Relaxed crystal structures

Mg11Zn4ScS16 (I4/mmm), relaxed in r2SCAN:
{"group": "I4/mmm", "cell": {"a": 10.385, "c": 10.363}, "sites": [["Sc", "2a", 0, 0, 0], ["Mg", "2b", 0, 0, 0.5], ["Mg", "4c", 0, 0.5, 0], ["Mg", "16n", 0, 0.2518, 0.2515], ["Zn", "8h", 0.2525, 0.2525, 0], ["S", "8i", 0.2486, 0, 0], ["S", "8j", 0.2503, 0.5, 0], ["S", "4e", 0, 0, 0.2485], ["S", "4d", 0, 0.5, 0.25], ["S", "8f", 0.25, 0.25, 0.25]]}

Mg11Zn4InS16 (I4/mmm), relaxed in r2SCAN:
{"group": "I4/mmm", "cell": {"a": 10.378, "c": 10.43}, "sites": [["In", "2a", 0, 0, 0], ["Mg", "2b", 0, 0, 0.5], ["Mg", "4c", 0, 0.5, 0], ["Mg", "16n", 0, 0.252, 0.2522], ["Zn", "8h", 0.2521, 0.2521, 0], ["S", "8i", 0.2514, 0, 0], ["S", "8j", 0.2496, 0.5, 0], ["S", "4e", 0, 0, 0.2527], ["S", "4d", 0, 0.5, 0.25], ["S", "8f", 0.25, 0.25, 0.25]]}

Mg11Zn4InS16 (I-42m), relaxed in r2SCAN:
{"group": "I-42m", "cell": {"a": 11.282, "c": 11.22}, "sites": [["In", "2a", 0, 0, 0], ["Mg", "2b", 0, 0, 0.5], ["Mg", "4c", 0, 0.5, 0], ["Mg", "16j", -0.0004, 0.2527, 0.2521], ["Zn", "8i", 0.254, 0.254, -0.0001], ["S", "8i", 0.139, 0.139, 0.1309], ["S", "8i", 0.374, 0.374, 0.1231], ["S", "16j", 0.3727, 0.1284, 0.3796]]}

Mg11Zn4VS16 (I4/mmm), relaxed in r2SCAN:
{"group": "I4/mmm", "cell": {"a": 10.324, "c": 10.32}, "sites": [["V", "2a", 0, 0, 0], ["Mg", "2b", 0, 0, 0.5], ["Mg", "4c", 0, 0.5, 0], ["Mg", "16n", 0, 0.2495, 0.2494], ["Zn", "8h", 0.25, 0.25, 0], ["S", "8i", 0.2466, 0, 0], ["S", "8j", 0.2499, 0.5, 0], ["S", "4e", 0, 0, 0.2475], ["S", "4d", 0, 0.5, 0.25], ["S", "8f", 0.25, 0.25, 0.25]]}

Mg11Zn4CrS16 (I4/mmm), relaxed in r2SCAN:
{"group": "I4/mmm", "cell": {"a": 10.309, "c": 10.364}, "sites": [["Cr", "2a", 0, 0, 0], ["Mg", "2b", 0, 0, 0.5], ["Mg", "4c", 0, 0.5, 0], ["Mg", "16n", 0, 0.2492, 0.2505], ["Zn", "8h", 0.25, 0.25, 0], ["S", "8i", 0.2418, 0, 0], ["S", "8j", 0.2481, 0.5, 0], ["S", "4e", 0, 0, 0.251], ["S", "4d", 0, 0.5, 0.25], ["S", "8f", 0.25, 0.25, 0.25]]}

Mg11Zn4VSe16 (I4/mmm), relaxed in r2SCAN:
{"group": "I4/mmm", "cell": {"a": 10.856, "c": 10.85}, "sites": [["V", "2a", 0, 0, 0], ["Mg", "2b", 0, 0, 0.5], ["Mg", "4c", 0, 0.5, 0], ["Mg", "16n", 0, 0.2495, 0.2495], ["Zn", "8h", 0.2501, 0.2501, 0], ["Se", "8i", 0.2456, 0, 0], ["Se", "8j", 0.2498, 0.5, 0], ["Se", "4e", 0, 0, 0.2469], ["Se", "4d", 0, 0.5, 0.25], ["Se", "8f", 0.25, 0.25, 0.25]]}

Mg24Zn7TiS32 (Pm-3m), relaxed in PBEsol:
{"group": "Pm-3m", "cell": {"a": 10.3}, "sites": [["Ti", "1a", 0, 0, 0], ["Zn", "3d", 0.5, 0, 0], ["Zn", "3c", 0, 0.5, 0.5], ["Zn", "1b", 0.5, 0.5, 0.5], ["Mg", "12i", 0, 0.2513, 0.2513], ["Mg", "12j", 0.5, 0.2502, 0.2502], ["S", "6e", 0.2428, 0, 0], ["S", "12h", 0.2457, 0.5, 0], ["S", "6f", 0.2471, 0.5, 0.5], ["S", "8g", 0.2495, 0.2495, 0.2495]]}

Mg11Zn4ScS16 (I4/mmm), relaxed in PBEsol:
{"group": "I4/mmm", "cell": {"a": 10.325, "c": 10.301}, "sites": [["Sc", "2a", 0, 0, 0], ["Mg", "2b", 0, 0, 0.5], ["Mg", "4c", 0, 0.5, 0], ["Mg", "16n", 0, 0.2516, 0.2514], ["Zn", "8h", 0.2522, 0.2522, 0], ["S", "8i", 0.2483, 0, 0], ["S", "8j", 0.2503, 0.5, 0], ["S", "4e", 0, 0, 0.2481], ["S", "4d", 0, 0.5, 0.25], ["S", "8f", 0.25, 0.25, 0.25]]}

Mg11Zn4TiS16 (I4/mmm), relaxed in r2SCAN:
{"group": "I4/mmm", "cell": {"a": 10.347, "c": 10.339}, "sites": [["Ti", "2a", 0, 0, 0], ["Mg", "2b", 0, 0, 0.5], ["Mg", "4c", 0, 0.5, 0], ["Mg", "16n", 0, 0.2504, 0.2503], ["Zn", "8h", 0.2513, 0.2513, 0], ["S", "8i", 0.2469, 0, 0], ["S", "8j", 0.2501, 0.5, 0], ["S", "4e", 0, 0, 0.2475], ["S", "4d", 0, 0.5, 0.25], ["S", "8f", 0.25, 0.25, 0.25]]}

Mg11Zn4TiS16 (I-42m), relaxed in r2SCAN:
{"group": "I-42m", "cell": {"a": 11.212, "c": 11.177}, "sites": [["Ti", "2a", 0, 0, 0], ["Mg", "2b", 0, 0, 0.5], ["Mg", "4c", 0, 0.5, 0], ["Mg", "16j", 0, 0.2505, 0.2499], ["Zn", "8i", 0.2511, 0.2511, 0.0001], ["S", "8i", 0.1295, 0.1295, 0.122], ["S", "8i", 0.3724, 0.3724, 0.1224], ["S", "16j", 0.3718, 0.1281, 0.3784]]}

Mg11Zn4TiS16 (Fmm2), relaxed in r2SCAN:
{"group": "Fmm2", "cell": {"a": 10.351, "b": 14.599, "c": 14.636}, "sites": [["Ti", "4a", 0, 0, 0.4994], ["Zn", "4a", 0, 0, -0.0006], ["Zn", "8c", 0, 0.2509, 0.2497], ["Zn", "4a", 0, 0, 0.7518], ["Mg", "4a", 0, 0, 0.2501], ["Mg", "8c", 0, 0.2501, 0.5005], ["Mg", "16e", 0.251, 0.1251, 0.3744], ["Mg", "16e", 0.2501, 0.1248, 0.626], ["S", "8b", 0.25, 0.25, 0.2501], ["S", "8b", 0.25, 0.25, 0.5003], ["S", "8c", 0, 0.1246, 0.1244], ["S", "8c", 0, 0.1266, 0.374], ["S", "8c", 0, 0.1232, 0.874], ["S", "8c", 0, 0.1233, 0.6281], ["S", "8d", 0.2487, 0, 0.7504], ["S", "8d", 0.2497, 0, 0.5]]}

Mg11Zn4TiS16 (P1), relaxed in r2SCAN:
{"group": "P1", "cell": {"a": 9.414, "b": 9.424, "c": 10.199, "alpha": 115.22, "beta": 115.31, "gamma": 94.28}, "sites": [["Mg", "1a", 0, 0, 0], ["Mg", "1a", 0.0342, 0.2037, 0.7446], ["Mg", "1a", 0.1191, 0.6249, 0.7507], ["Mg", "1a", 0.1661, 0.8323, 0.4987], ["Mg", "1a", 0.2506, 0.244, 0.4964], ["Mg", "1a", 0.2905, 0.4565, 0.2472], ["Mg", "1a", 0.4921, 0.4935, 0.9961], ["Mg", "1a", 0.7408, 0.7488, 0.4979], ["Mg", "1a", 0.7821, 0.9569, 0.248], ["Mg", "1a", 0.8649, 0.3677, 0.2462], ["Mg", "1a", 0.9137, 0.5782, 0.9986], ["Zn", "1a", 0.3747, 0.88, 0.2491], ["Zn", "1a", 0.4138, 0.0836, 0.9978], ["Zn", "1a", 0.6206, 0.1249, 0.7445], ["Zn", "1a", 0.6602, 0.3277, 0.4945], ["Ti", "1a", 0.5373, 0.7078, 0.7486], ["S", "1a", 0.0602, 0.5577, 0.25], ["S", "1a", 0.1095, 0.7745, 0.0085], ["S", "1a", 0.1936, 0.1865, 0.9969], ["S", "1a", 0.2247, 0.3948, 0.7434], ["S", "1a", 0.3108, 0.8217, 0.7571], ["S", "1a", 0.362, 0.0172, 0.4966], ["S", "1a", 0.4433, 0.4337, 0.4964], ["S", "1a", 0.4724, 0.6556, 0.2459], ["S", "1a", 0.5529, 0.068, 0.2459], ["S", "1a", 0.5958, 0.2597, 0.9869], ["S", "1a", 0.6865, 0.6852, 0.0006], ["S", "1a", 0.727, 0.9084, 0.7512], ["S", "1a", 0.8007, 0.308, 0.7389], ["S", "1a", 0.8434, 0.5165, 0.4982], ["S", "1a", 0.935, 0.9343, 0.496], ["S", "1a", 0.9772, 0.1444, 0.249]]}
